Relaxed structures from a DFT study of these cases:
- an O vacancy with added 2 H near the interface of amorphous Al2O3 on amorphous SiO2
- an O vacancy near the interface of amorphous Al2O3 on amorphous SiO2

They can include metastable forms and reference structures, such as a clean host or a free molecule. Learned potentials proposed many of the starting structures, and made any amorphous part.

A periodic cell (Al52H2O147Si35, charge +1, net moment 1 μB), relaxed in r2SCAN:
236
Lattice="11 0 0 0 11 0 0 0 24.3453" pbc="T T T"
Al 5.302 1.024 0.098
Al 2.355 8.376 0.05
Al 2.427 2.906 0.187
O 2.846 6.339 0.24
O 0.982 1.926 0.279
Si 7.081 7.436 0.295
Si 8.832 5.155 0.43
O 4.154 8.715 0.356
O 4.033 2.19 0.503
Al 5.905 4.839 0.578
O 2.317 10.276 0.558
Al 0.813 0.197 0.678
Al 10.463 2.804 0.741
O 9.38 1.513 1.006
O 7.553 4.352 1.133
O 5.989 6.556 1.19
Al 9.813 7.71 1.292
O 8.053 8.261 1.34
Al 3.764 10.038 1.571
O 5.064 0.212 1.709
O 9.49 5.976 1.696
O 1.829 7.997 1.714
O 2.517 3.579 1.87
Al 2.333 6.319 1.97
O 5.326 4.115 2.072
Al 4.088 2.916 2.209
Al 8.399 1.207 2.346
O 10.862 3.497 2.315
O 0.613 10.897 2.452
O 10.461 8.585 2.61
O 7.417 10.803 2.719
Al 6.984 4.088 2.943
Al 5.388 6.786 2.928
Al 7.385 9.066 2.913
Al 1.212 9.211 2.852
O 7.012 2.238 3.01
Al 10.327 5.079 3.036
O 1.15 5.508 2.966
O 5.768 8.458 3.024
Al 5.873 0.831 3.216
O 3.656 6.415 3.208
O 3.033 9.908 3.16
Al 1.393 3.682 3.342
O 9.524 1.348 3.744
O 4.354 1.958 3.667
O 8.601 4.216 3.707
Al 0.247 0.859 3.861
O 6.315 5.602 3.93
O 1.521 2.019 4.103
O 10.005 6.358 4.19
O 8.364 8.516 4.239
Al 10.161 8.074 4.368
O 2.794 4.036 4.513
O 0.962 8.591 4.495
Al 9.299 2.828 4.698
Al 3.832 10.279 4.669
O 5.527 10.862 4.687
O 10.734 3.928 4.828
Al 3.076 5.73 4.806
Al 3.129 2.312 5.055
Al 9.249 5.328 5.362
O 0.155 10.852 5.374
O 2.95 0.499 5.638
O 3.525 8.781 5.588
Al 6.24 5.966 5.753
O 1.871 6.508 5.945
Al 1.832 8.253 5.937
O 4.391 5.835 5.956
Al 8.001 8.244 6.008
O 8.02 6.352 6.073
O 6.163 7.766 6.142
Al 6.521 0.093 6.185
Al 9.593 0.176 6.223
O 9.967 1.881 6.153
O 8.609 3.801 6.185
O 9.904 8.127 6.209
O 8.09 10.229 6.167
Al 1.504 0.023 6.527
O 6.853 1.708 6.578
Al 10.517 3.546 6.749
O 10.419 5.431 6.805
Al 4.759 8.54 6.801
O 3.559 2.917 6.879
O 6.092 4.534 6.917
Al 7.248 3.254 7.168
O 5.603 10.047 7.198
O 1.175 3.856 7.287
O 1.631 9.427 7.337
Al 4.32 4.573 7.36
Al 1.272 5.643 7.417
Al 9.739 6.899 7.587
O 1.243 1.216 7.778
O 9.852 10.953 7.982
Al 2.215 2.707 8.078
O 8.311 8.1 8.09
O 2.927 5.459 8.213
O 0.377 6.962 8.434
O 4.03 8.712 8.43
O 10.094 2.966 8.494
Al 10.694 1.327 8.701
Al 8.767 9.748 8.71
O 8.913 5.819 8.917
Al 5.678 9.679 8.942
O 7.53 3.468 8.961
Al 2.465 9.31 8.951
O 4.66 4.192 9.216
O 7.296 10.507 9.237
Al 9.151 4.125 9.402
Al 7.612 6.961 9.426
O 5.025 0.161 9.692
O 6.185 8.099 9.708
O 1.887 2.659 9.861
Al 6.205 4.04 9.987
Al 3.304 5.116 9.996
O 2.452 10.729 10.013
Al 0.671 6.89 10.163
O 2.017 8.077 10.218
O 1.507 5.353 10.299
O 10.912 0.794 10.402
O 6.608 5.742 10.412
Al 6.645 0.731 10.456
H 8.933 8.517 10.453
Al 1.698 1.176 10.888
O 8.322 1.151 10.933
O 8.451 7.705 10.882
O 6.024 2.52 11.024
O 9.987 4.111 10.97
O 4.038 6.557 10.954
Al 4.07 10.7 11.091
Al 5.738 7.183 11.179
Si 9.627 0.387 11.435
Al 1.279 3.947 11.395
H 9.525 9.938 11.427
O 10.803 7.457 11.543
Si 3.036 7.777 11.491
O 4.021 9.017 11.604
O 3.159 4.05 11.668
O 5.814 10.966 11.909
O 3.088 0.799 12.103
O 0.947 2.335 12.248
O 7.71 3.888 12.214
Si 9.383 7.34 12.244
Si 9.247 4.341 12.417
Si 6.466 2.961 12.573
O 6.324 7.703 12.726
O 0.854 4.949 12.788
O 9.104 5.878 12.821
O 2.249 7.297 12.783
O 10.065 0.776 12.935
O 5.321 3.944 13.152
Si 3.696 3.968 13.221
O 8.828 8.346 13.369
Si 6.106 0.218 13.486
O 6.789 1.704 13.531
Si 10.814 2.114 13.454
O 9.825 3.37 13.541
Si 1.715 5.985 13.637
Si 3.267 1 13.741
Si 7.247 8.413 13.848
O 3.245 2.593 13.973
O 3.109 5.215 14.07
O 6.981 10.021 14.059
O 4.658 0.326 14.196
O 2.096 0.17 14.456
O 0.793 6.545 14.82
O 0.278 1.87 14.962
O 7.057 7.738 15.293
Si 1.102 0.659 15.653
O 0.174 10.479 16.189
Si 0.05 6.564 16.253
O 9.848 5.482 16.422
O 10.417 8.035 16.488
O 2.006 1.264 16.817
Si 6.881 7.809 16.904
O 5.43 7.196 17.281
Si 10.697 9.399 17.305
O 1.168 6.234 17.351
O 7.075 9.387 17.359
O 8.153 1.153 17.597
O 7.855 6.714 17.584
O 1.639 3.662 17.718
Si 8.898 5.498 17.758
O 8.259 3.983 17.915
O 3.17 8.145 17.874
O 9.427 9.947 18.113
Si 7.949 10.572 18.121
Si 1.887 2.14 18.159
Si 1.866 5.151 18.307
O 3.444 5.545 18.29
Si 4.22 6.983 18.304
O 0.777 9.111 18.448
Si 8.034 2.501 18.573
Si 2.283 8.963 18.938
O 3.275 2.013 18.979
O 9.796 5.992 19.019
O 0.74 1.476 19.122
O 2.912 10.425 19.069
O 6.537 2.304 19.204
O 7.273 10.789 19.589
O 9.068 2.375 19.839
O 1.142 5.163 19.764
Si 3.361 0.697 19.931
O 4.681 7.187 19.86
Si 6.356 1.007 20.184
Si 10.686 5.641 20.334
O 2.34 8.154 20.342
O 4.862 0.467 20.354
Si 0.748 1.224 20.747
O 9.714 4.603 21.106
Si 3.636 7.502 21.069
O 2.296 0.899 21.157
Si 9.663 3.02 21.218
O 10.737 0.089 21.265
O 0.212 2.577 21.434
O 0.005 6.714 21.464
O 6.694 1.468 21.666
O 3.28 6.197 21.939
O 4.32 8.588 22.05
O 9.883 8.851 22.115
O 8.817 2.565 22.514
Si 9.974 10.396 22.534
Si 10.991 7.792 22.651
O 8.485 10.976 22.787
Si 7.747 1.407 22.873
O 1.494 8.314 22.93
O 2.405 4.083 23.311
Si 3.357 5.367 23.319
Si 5.027 9.165 23.349
O 5.059 10.741 23.342
O 4.896 4.915 23.579
O 6.457 8.425 23.572
O 7.95 6.256 23.915
O 10.762 10.457 23.925
O 10.478 7.327 24.119
O 6.873 1.688 24.212
O 9.923 4.199 24.179

A periodic cell (Al52H2O147Si35, charge +1, net moment 1 μB), relaxed in r2SCAN:
236
Lattice="11 0 0 0 11 0 0 0 24.3453" pbc="T T T"
Al 5.3 1.006 0.127
Al 2.378 8.356 0.052
Al 2.456 2.918 0.198
O 2.858 6.328 0.234
O 1.022 1.93 0.307
Si 7.11 7.43 0.292
Si 8.864 5.148 0.425
O 4.183 8.676 0.38
O 4.043 2.181 0.538
O 2.366 10.255 0.547
Al 5.937 4.837 0.574
Al 0.874 0.191 0.664
Al 10.493 2.815 0.736
O 9.375 1.548 0.953
O 7.584 4.349 1.131
O 6.019 6.554 1.19
Al 9.836 7.7 1.301
O 8.077 8.258 1.341
Al 3.793 10.007 1.587
O 5.08 0.191 1.735
O 9.521 5.967 1.695
O 1.834 7.978 1.71
O 2.555 3.643 1.862
Al 2.35 6.298 1.969
O 5.35 4.128 2.071
Al 4.109 2.936 2.228
Al 8.424 1.236 2.317
O 10.898 3.542 2.289
O 0.655 10.874 2.427
O 10.471 8.581 2.622
O 7.449 10.819 2.693
Al 7.005 4.088 2.942
Al 5.406 6.786 2.923
Al 7.403 9.088 2.886
Al 1.226 9.19 2.856
O 7.022 2.245 2.982
O 1.172 5.535 3.015
O 5.795 8.459 3.027
Al 10.339 5.085 3.068
Al 5.908 0.831 3.228
O 3.675 6.415 3.205
O 3.049 9.874 3.169
Al 1.412 3.697 3.326
O 9.621 1.431 3.641
O 4.375 1.964 3.678
O 8.604 4.214 3.729
Al 0.283 0.852 3.822
O 6.321 5.603 3.934
O 1.542 2.026 4.06
O 9.96 6.377 4.196
O 8.369 8.576 4.241
Al 10.17 8.087 4.383
O 2.805 4.027 4.509
O 0.97 8.577 4.507
Al 9.322 2.805 4.714
Al 3.836 10.274 4.678
O 5.537 10.87 4.708
O 10.726 3.985 4.818
Al 3.069 5.723 4.792
Al 3.127 2.302 5.046
O 0.091 10.828 5.316
Al 9.241 5.303 5.366
O 2.908 0.481 5.615
O 3.538 8.766 5.591
Al 6.212 5.916 5.759
O 1.875 6.5 5.949
Al 7.971 8.144 5.933
Al 1.852 8.242 5.938
O 4.379 5.802 5.955
Al 9.465 0.3 6.067
O 7.988 6.301 6.087
Al 6.519 0.113 6.213
O 10.186 1.927 6.152
O 8.604 3.734 6.199
O 6.155 7.723 6.182
O 9.853 8.082 6.219
Al 1.432 0.011 6.485
O 7.998 10.01 6.45
Al 10.55 3.584 6.753
O 10.398 5.433 6.835
Al 4.756 8.527 6.813
O 3.554 2.898 6.872
O 6.082 4.486 6.913
O 6.764 1.621 6.97
Al 7.251 3.227 7.228
O 5.56 10.044 7.218
O 1.202 3.872 7.304
O 1.613 9.42 7.322
Al 4.315 4.546 7.365
Al 1.304 5.649 7.43
Al 9.773 6.914 7.637
O 1.257 1.186 7.772
O 9.784 10.975 7.896
Al 2.216 2.677 8.067
O 2.948 5.473 8.229
Al 8.464 9.863 8.202
O 8.477 8.103 8.297
O 0.421 6.98 8.428
O 4.01 8.681 8.447
O 10.101 2.99 8.487
Al 10.658 1.331 8.58
Al 2.439 9.294 8.94
O 7.552 3.524 8.997
O 8.98 5.839 9.027
Al 5.618 9.658 8.964
O 4.659 4.175 9.225
O 7.277 10.424 9.308
Al 9.177 4.125 9.432
Al 7.657 6.974 9.489
O 4.997 0.154 9.702
O 6.181 8.087 9.738
O 1.914 2.654 9.852
Al 6.204 4.047 9.997
Al 3.292 5.083 10.004
O 2.436 10.7 10.019
Al 0.671 6.86 10.157
O 1.997 8.067 10.226
O 10.901 0.807 10.286
O 1.49 5.324 10.298
Al 6.614 0.744 10.432
O 6.6 5.742 10.431
Al 1.681 1.161 10.843
O 8.299 1.198 10.846
O 6.013 2.527 11.031
O 10.008 4.077 10.999
O 4.014 6.539 10.973
O 8.35 7.736 10.997
H 7.945 8.606 11.113
H 9.464 9.932 11.065
Al 4.049 10.685 11.105
Al 5.708 7.149 11.193
Si 9.599 0.381 11.26
Al 1.248 3.912 11.391
O 10.751 7.438 11.492
Si 3.012 7.765 11.499
O 3.998 9.003 11.624
O 3.137 4.034 11.677
O 5.827 10.953 11.902
O 3.074 0.793 12.101
O 0.912 2.275 12.215
O 7.697 3.916 12.228
Si 9.386 7.334 12.282
Si 9.253 4.314 12.436
Si 6.462 2.967 12.576
O 6.306 7.733 12.728
O 10.036 0.659 12.789
O 0.831 4.905 12.797
O 9.14 5.86 12.849
O 2.2 7.273 12.774
O 5.3 3.925 13.169
Si 3.673 3.955 13.228
Si 10.755 1.994 13.384
O 8.82 8.353 13.389
Si 6.112 0.225 13.479
O 6.81 1.704 13.517
O 9.788 3.268 13.515
Si 1.684 5.957 13.636
Si 3.258 0.993 13.737
Si 7.229 8.418 13.87
O 3.205 2.585 13.979
O 3.087 5.208 14.073
O 6.976 10.026 14.071
O 4.666 0.349 14.183
O 2.124 0.136 14.477
O 0.744 6.527 14.802
O 0.181 1.71 14.893
O 7.042 7.724 15.297
Si 1.085 0.601 15.643
Si 0.016 6.544 16.244
O 0.229 10.384 16.207
O 9.831 5.444 16.428
O 10.348 7.999 16.483
O 1.921 1.302 16.801
Si 6.873 7.808 16.91
O 1.162 6.26 17.326
O 5.413 7.223 17.278
Si 10.68 9.341 17.32
O 7.082 9.385 17.349
O 8.139 1.153 17.605
O 7.83 6.696 17.581
O 1.663 3.707 17.682
Si 8.881 5.487 17.764
O 8.235 3.979 17.938
O 3.182 8.213 17.909
Si 1.87 2.185 18.139
O 9.429 9.955 18.106
Si 7.948 10.569 18.12
Si 1.863 5.188 18.293
O 3.433 5.598 18.295
Si 4.216 7.029 18.317
O 0.726 8.991 18.477
Si 8.014 2.492 18.592
O 3.279 2.015 18.916
O 9.79 6.016 19.002
Si 2.237 8.963 18.976
O 2.739 10.471 19.118
O 0.727 1.601 19.152
O 6.523 2.284 19.229
O 7.27 10.767 19.587
O 1.13 5.181 19.745
O 9.054 2.371 19.85
Si 3.328 0.732 19.913
O 4.699 7.21 19.868
Si 6.329 0.966 20.18
O 4.831 0.409 20.271
Si 10.678 5.666 20.319
O 2.347 8.145 20.368
Si 0.75 1.291 20.767
O 9.7 4.629 21.075
Si 3.651 7.499 21.083
O 10.817 0.067 21.225
O 2.318 1.038 21.164
Si 9.603 3.054 21.231
O 0.126 2.568 21.526
O 10.998 6.733 21.455
O 6.624 1.379 21.684
O 3.301 6.181 21.933
O 4.331 8.574 22.076
O 9.898 8.877 22.119
O 8.659 2.685 22.48
Si 10.027 10.428 22.508
O 8.559 0.061 22.742
Si 10.997 7.806 22.651
Si 7.716 1.429 22.862
O 1.508 8.304 22.935
O 2.436 4.069 23.299
Si 3.381 5.358 23.316
Si 5.042 9.148 23.372
O 5.046 10.724 23.372
O 4.921 4.913 23.581
O 6.484 8.428 23.576
O 7.975 6.25 23.913
O 10.815 10.491 23.896
O 10.48 7.34 24.115
O 6.862 1.673 24.217
O 9.954 4.201 24.155

A periodic cell (Al52H2O147Si35, charge +2), relaxed in r2SCAN:
236
Lattice="11 0 0 0 11 0 0 0 24.3453" pbc="T T T"
Al 2.368 8.356 0.037
Al 5.319 1.02 0.088
Al 2.448 2.901 0.168
O 2.858 6.335 0.23
O 1.004 1.926 0.291
Si 7.101 7.43 0.283
Si 8.86 5.153 0.427
O 4.167 8.704 0.356
O 4.048 2.181 0.5
Al 5.934 4.832 0.564
O 2.32 10.266 0.55
Al 0.822 0.193 0.661
Al 10.491 2.802 0.757
O 9.424 1.506 1.052
O 7.582 4.348 1.134
O 6.011 6.551 1.186
Al 9.837 7.709 1.277
O 8.071 8.256 1.337
Al 3.771 10.042 1.545
O 5.078 0.206 1.708
O 9.51 5.977 1.7
O 1.835 7.985 1.707
O 2.543 3.594 1.855
Al 2.348 6.31 1.957
O 5.354 4.108 2.062
Al 4.111 2.916 2.192
O 10.88 3.486 2.348
Al 8.418 1.204 2.366
O 0.632 10.895 2.444
O 10.474 8.584 2.607
O 7.427 10.805 2.723
Al 1.231 9.208 2.837
Al 7.008 4.085 2.934
Al 5.401 6.777 2.911
Al 7.4 9.068 2.884
O 7.037 2.237 3.032
Al 10.344 5.086 3.039
O 1.167 5.511 2.975
O 5.799 8.442 3.053
O 3.053 9.897 3.146
Al 5.886 0.835 3.202
O 3.669 6.415 3.201
Al 1.434 3.69 3.321
O 4.373 1.958 3.657
O 8.623 4.214 3.712
Al 0.279 0.87 3.835
O 9.526 1.314 3.807
O 6.321 5.593 3.926
O 1.541 2.033 4.105
O 10.004 6.37 4.196
O 8.387 8.592 4.246
Al 10.188 8.084 4.355
O 2.823 4.041 4.506
O 0.977 8.596 4.495
Al 3.855 10.269 4.645
Al 9.32 2.837 4.711
O 5.554 10.864 4.69
Al 3.088 5.736 4.796
O 10.734 3.951 4.868
Al 3.154 2.32 5.046
Al 9.279 5.316 5.37
O 0.206 10.86 5.357
O 2.995 0.498 5.625
O 3.557 8.782 5.585
Al 6.229 5.935 5.739
O 1.88 6.512 5.941
Al 8 8.135 5.931
Al 1.865 8.255 5.927
O 4.393 5.857 5.966
O 8.011 6.314 6.059
Al 6.478 0.117 6.195
Al 9.671 0.206 6.181
O 10.007 1.895 6.189
O 8.617 3.792 6.194
O 6.189 7.754 6.156
O 9.871 8.126 6.208
O 8.107 10.238 6.35
Al 1.555 0.026 6.517
O 6.88 1.692 6.639
Al 10.535 3.571 6.767
O 10.415 5.451 6.841
Al 4.776 8.52 6.807
O 3.571 2.921 6.875
O 6.083 4.513 6.898
Al 7.261 3.264 7.183
O 5.639 10.023 7.224
O 1.193 3.874 7.295
O 1.657 9.429 7.327
Al 4.322 4.577 7.369
Al 1.297 5.657 7.424
Al 9.78 6.933 7.628
O 1.261 1.222 7.753
O 9.886 10.919 7.973
Al 2.229 2.711 8.073
O 2.943 5.475 8.225
O 8.396 8.142 8.18
Al 8.466 9.91 8.182
O 0.418 7.008 8.425
O 4.04 8.708 8.437
O 10.104 2.986 8.499
Al 10.704 1.34 8.655
O 7.546 3.518 8.961
O 8.962 5.875 8.992
Al 2.465 9.302 8.957
Al 5.632 9.675 8.981
O 4.669 4.196 9.22
O 7.288 10.489 9.27
Al 9.171 4.149 9.418
Al 7.648 7.01 9.471
O 5.014 0.174 9.704
O 1.91 2.657 9.848
O 6.195 8.125 9.759
Al 6.215 4.061 9.994
Al 3.296 5.091 10.012
O 2.454 10.72 10.014
Al 0.686 6.875 10.155
O 2.019 8.072 10.221
O 10.927 0.811 10.34
O 1.492 5.332 10.284
O 6.608 5.766 10.406
Al 6.63 0.767 10.462
Al 1.703 1.18 10.875
O 8.319 1.204 10.864
O 8.391 7.789 10.949
O 6.024 2.539 11.023
O 10.001 4.112 10.981
O 4.022 6.547 10.975
H 9.477 9.944 11.115
Al 4.065 10.702 11.113
Al 5.711 7.16 11.201
H 7.865 8.572 11.159
Si 9.613 0.388 11.311
Al 1.247 3.939 11.402
O 10.766 7.455 11.481
Si 3.024 7.777 11.507
O 4.018 9.012 11.61
O 3.136 4.048 11.671
O 5.835 10.964 11.909
O 3.088 0.808 12.104
O 0.921 2.308 12.227
O 7.697 3.933 12.204
Si 9.396 7.363 12.263
Si 9.251 4.344 12.426
Si 6.465 2.987 12.575
O 6.343 7.754 12.712
O 10.047 0.692 12.832
O 0.828 4.943 12.79
O 9.128 5.891 12.824
O 2.208 7.296 12.778
O 5.303 3.954 13.146
Si 3.677 3.971 13.226
Si 10.767 2.036 13.407
O 8.832 8.381 13.37
Si 6.115 0.239 13.493
O 6.804 1.724 13.516
O 9.79 3.304 13.507
Si 1.687 5.981 13.645
Si 3.26 1.006 13.748
Si 7.249 8.435 13.878
O 3.223 2.6 13.976
O 3.09 5.224 14.065
O 6.986 10.043 14.075
O 4.665 0.352 14.187
O 2.104 0.154 14.456
O 0.754 6.547 14.813
O 0.208 1.771 14.913
O 7.062 7.737 15.3
Si 1.083 0.619 15.643
O 0.19 10.422 16.19
Si 0.025 6.55 16.259
O 9.831 5.459 16.42
O 10.376 8.012 16.502
O 1.961 1.278 16.794
Si 6.878 7.803 16.919
O 1.163 6.229 17.337
O 5.42 7.195 17.264
Si 10.684 9.37 17.321
O 7.074 9.38 17.367
O 8.141 1.146 17.607
O 7.843 6.7 17.589
O 1.63 3.664 17.703
Si 8.885 5.481 17.761
O 8.242 3.972 17.919
O 3.164 8.143 17.873
Si 1.867 2.143 18.145
O 9.425 9.948 18.121
Si 7.945 10.567 18.134
Si 1.863 5.149 18.297
O 3.44 5.543 18.278
Si 4.215 6.98 18.294
O 0.758 9.064 18.464
Si 8.02 2.493 18.583
Si 2.273 8.953 18.939
O 3.264 2.003 18.95
O 9.793 5.978 19.012
O 0.724 1.489 19.12
O 2.875 10.427 19.055
O 6.526 2.296 19.218
O 7.268 10.782 19.602
O 9.056 2.375 19.848
O 1.144 5.161 19.756
O 4.69 7.181 19.847
Si 3.347 0.695 19.912
Si 6.34 0.995 20.189
O 4.845 0.45 20.338
Si 10.689 5.638 20.325
O 2.352 8.153 20.347
Si 0.741 1.223 20.742
O 2.293 0.911 21.146
O 9.725 4.606 21.113
Si 3.651 7.496 21.058
Si 9.653 3.025 21.223
O 10.747 0.066 21.253
O 0.011 6.721 21.445
O 0.191 2.558 21.455
O 6.663 1.45 21.681
O 3.295 6.191 21.931
O 4.337 8.574 22.049
O 9.872 8.843 22.13
O 8.786 2.594 22.517
Si 9.977 10.393 22.524
Si 10.995 7.787 22.639
O 8.496 10.992 22.777
Si 7.741 1.412 22.864
O 1.495 8.315 22.926
O 2.421 4.079 23.299
Si 3.373 5.362 23.305
Si 5.039 9.155 23.344
O 5.059 10.731 23.348
O 4.911 4.909 23.579
O 6.475 8.427 23.573
O 7.969 6.246 23.912
O 10.759 10.457 23.922
O 10.491 7.303 24.109
O 6.894 1.679 24.227
O 9.958 4.193 24.195

A periodic cell (Al52H2O147Si35), relaxed in r2SCAN:
236
Lattice="11 0 0 0 11 0 0 0 24.3453" pbc="T T T"
Al 5.289 1.024 0.106
Al 2.34 8.383 0.059
Al 2.405 2.901 0.201
O 2.828 6.338 0.247
O 0.959 1.919 0.271
Si 7.069 7.437 0.305
Si 8.807 5.15 0.435
O 4.139 8.717 0.353
O 4.017 2.187 0.508
Al 5.876 4.84 0.59
O 2.307 10.279 0.566
Al 0.797 0.194 0.693
Al 10.436 2.796 0.736
O 9.35 1.503 1.001
O 7.525 4.35 1.131
O 5.971 6.557 1.192
Al 9.799 7.699 1.312
O 8.042 8.26 1.347
Al 3.755 10.03 1.586
O 5.054 0.207 1.711
O 9.47 5.966 1.698
O 1.824 8.004 1.722
O 2.49 3.562 1.879
Al 2.315 6.322 1.98
O 5.299 4.112 2.079
Al 4.063 2.912 2.225
O 10.844 3.494 2.296
Al 8.383 1.207 2.357
O 0.597 10.895 2.464
O 10.456 8.582 2.619
O 7.402 10.8 2.73
Al 5.375 6.79 2.938
Al 7.373 9.062 2.933
Al 1.202 9.21 2.869
O 6.985 2.235 3
Al 6.965 4.086 2.951
Al 10.306 5.064 3.045
O 1.13 5.504 2.953
O 5.747 8.466 3.006
Al 5.854 0.826 3.229
O 3.642 6.414 3.208
O 3.021 9.909 3.171
Al 1.357 3.676 3.36
O 9.513 1.362 3.738
O 4.334 1.947 3.673
O 8.588 4.205 3.696
Al 0.224 0.849 3.885
O 6.306 5.602 3.923
O 1.503 2.008 4.105
O 9.992 6.357 4.18
O 8.348 8.477 4.236
Al 10.151 8.071 4.383
O 2.776 4.029 4.503
O 0.963 8.591 4.507
Al 9.306 2.839 4.7
Al 3.81 10.282 4.686
O 5.503 10.859 4.701
O 10.747 3.935 4.789
Al 3.068 5.72 4.808
Al 3.104 2.309 5.066
Al 9.24 5.353 5.376
O 0.123 10.846 5.394
O 2.921 0.497 5.647
O 3.533 8.793 5.614
Al 6.229 5.97 5.761
O 4.391 5.797 5.937
O 1.876 6.51 5.937
Al 1.836 8.256 5.957
Al 7.999 8.254 6.037
O 9.984 1.899 6.143
O 7.996 6.356 6.065
O 6.142 7.77 6.134
O 8.092 10.24 6.059
Al 6.541 0.088 6.175
O 8.618 3.812 6.176
O 9.906 8.117 6.206
Al 9.558 0.195 6.255
Al 1.473 0.023 6.544
O 6.878 1.71 6.54
Al 10.511 3.565 6.767
O 10.424 5.441 6.781
Al 4.777 8.58 6.836
O 3.539 2.905 6.868
O 6.091 4.522 6.917
Al 7.258 3.252 7.161
O 5.701 10.04 7.248
O 1.178 3.866 7.284
O 1.615 9.432 7.344
Al 4.316 4.557 7.361
Al 1.292 5.65 7.424
Al 9.767 6.909 7.609
O 1.21 1.224 7.786
O 9.743 0.004 8.007
Al 2.201 2.708 8.086
O 8.333 8.101 8.088
O 2.948 5.481 8.205
O 0.412 6.939 8.418
O 4.022 8.769 8.429
O 10.089 2.985 8.502
Al 10.655 1.332 8.71
O 7.522 3.425 8.948
O 8.925 5.796 8.885
Al 8.925 9.632 8.881
Al 2.458 9.333 8.965
Al 5.773 9.64 8.99
O 4.614 4.129 9.2
Al 9.126 4.122 9.43
Al 7.648 6.946 9.435
O 7.416 10.366 9.421
O 6.139 8.004 9.637
H 10.24 9.058 9.562
O 5.12 0.155 9.691
O 1.876 2.685 9.861
Al 6.17 3.979 9.957
Al 3.32 5.155 9.999
O 2.486 10.788 9.981
Al 0.65 6.94 10.167
O 2.027 8.095 10.222
O 1.52 5.394 10.307
O 10.916 0.8 10.404
O 6.584 5.644 10.369
Al 6.71 0.697 10.5
Al 1.7 1.2 10.878
O 8.353 1.246 10.943
O 9.962 4.132 10.993
O 4.085 6.585 10.958
O 8.222 7.562 10.952
O 6.039 2.518 11.054
Al 4.094 10.739 11.065
Al 5.874 7.123 11.188
Si 9.622 0.411 11.437
Al 1.285 3.977 11.388
H 9.404 9.974 11.373
O 10.719 7.447 11.511
Si 3.076 7.798 11.484
O 3.98 9.089 11.615
O 3.169 4.07 11.668
O 5.829 10.977 11.937
O 3.109 0.844 12.082
O 0.948 2.35 12.239
Si 9.259 7.349 12.155
O 7.71 3.921 12.293
Si 9.249 4.385 12.457
Si 6.478 2.971 12.598
O 0.871 4.949 12.801
O 2.253 7.31 12.761
O 6.201 7.705 12.798
O 10.088 0.766 12.937
O 9.154 5.905 12.902
O 5.312 3.925 13.189
Si 3.692 3.985 13.224
O 8.758 8.361 13.334
Si 10.819 2.123 13.444
Si 6.099 0.231 13.515
O 6.804 1.708 13.555
O 9.837 3.374 13.552
Si 1.728 6.007 13.622
Si 3.26 1.03 13.72
Si 7.205 8.412 13.85
O 3.203 2.618 13.977
O 3.122 5.242 14.071
O 6.929 10.018 14.118
O 4.646 0.376 14.209
O 2.092 0.177 14.425
O 0.831 6.557 14.836
O 0.279 1.873 14.959
O 7.057 7.731 15.311
Si 1.105 0.656 15.626
Si 0.065 6.56 16.247
O 0.179 10.477 16.175
O 9.858 5.482 16.427
O 10.433 8.029 16.507
O 2.012 1.249 16.802
Si 6.883 7.796 16.91
O 5.438 7.172 17.306
Si 10.706 9.406 17.298
O 1.162 6.216 17.369
O 7.07 9.373 17.384
O 8.152 1.146 17.594
O 7.863 6.709 17.602
O 1.615 3.638 17.739
Si 8.909 5.495 17.758
O 8.269 3.977 17.91
O 3.158 8.102 17.87
Si 1.877 2.11 18.148
O 9.433 9.948 18.107
Si 7.95 10.564 18.12
Si 1.859 5.13 18.316
O 3.442 5.511 18.297
Si 4.216 6.952 18.309
O 0.793 9.146 18.446
Si 8.04 2.496 18.565
Si 2.295 8.952 18.927
O 3.261 1.993 18.978
O 9.797 5.971 19.035
O 2.981 10.392 19.043
O 0.735 1.417 19.101
O 6.542 2.308 19.197
O 7.276 10.792 19.59
O 9.073 2.366 19.832
O 1.147 5.154 19.781
Si 3.369 0.673 19.92
O 4.662 7.165 19.87
Si 6.365 1.015 20.183
Si 10.688 5.624 20.349
O 2.332 8.159 20.342
O 4.868 0.49 20.372
Si 0.742 1.183 20.728
O 2.285 0.834 21.135
O 9.724 4.578 21.122
Si 3.62 7.498 21.077
Si 9.681 2.993 21.214
O 10.707 0.08 21.268
O 0.237 2.558 21.396
O 10.998 6.697 21.483
O 6.719 1.484 21.657
O 3.256 6.197 21.95
O 4.316 8.586 22.049
O 9.876 8.836 22.122
O 8.864 2.51 22.517
Si 9.958 10.381 22.544
Si 10.985 7.782 22.666
O 8.46 10.943 22.8
Si 7.751 1.391 22.88
O 1.488 8.312 22.932
O 2.388 4.078 23.322
Si 3.336 5.366 23.329
O 5.054 10.743 23.34
Si 5.017 9.166 23.352
O 4.877 4.915 23.582
O 6.445 8.425 23.579
O 7.939 6.262 23.918
O 10.755 10.453 23.927
O 10.477 7.331 24.137
O 6.859 1.688 24.201
O 9.888 4.19 24.173
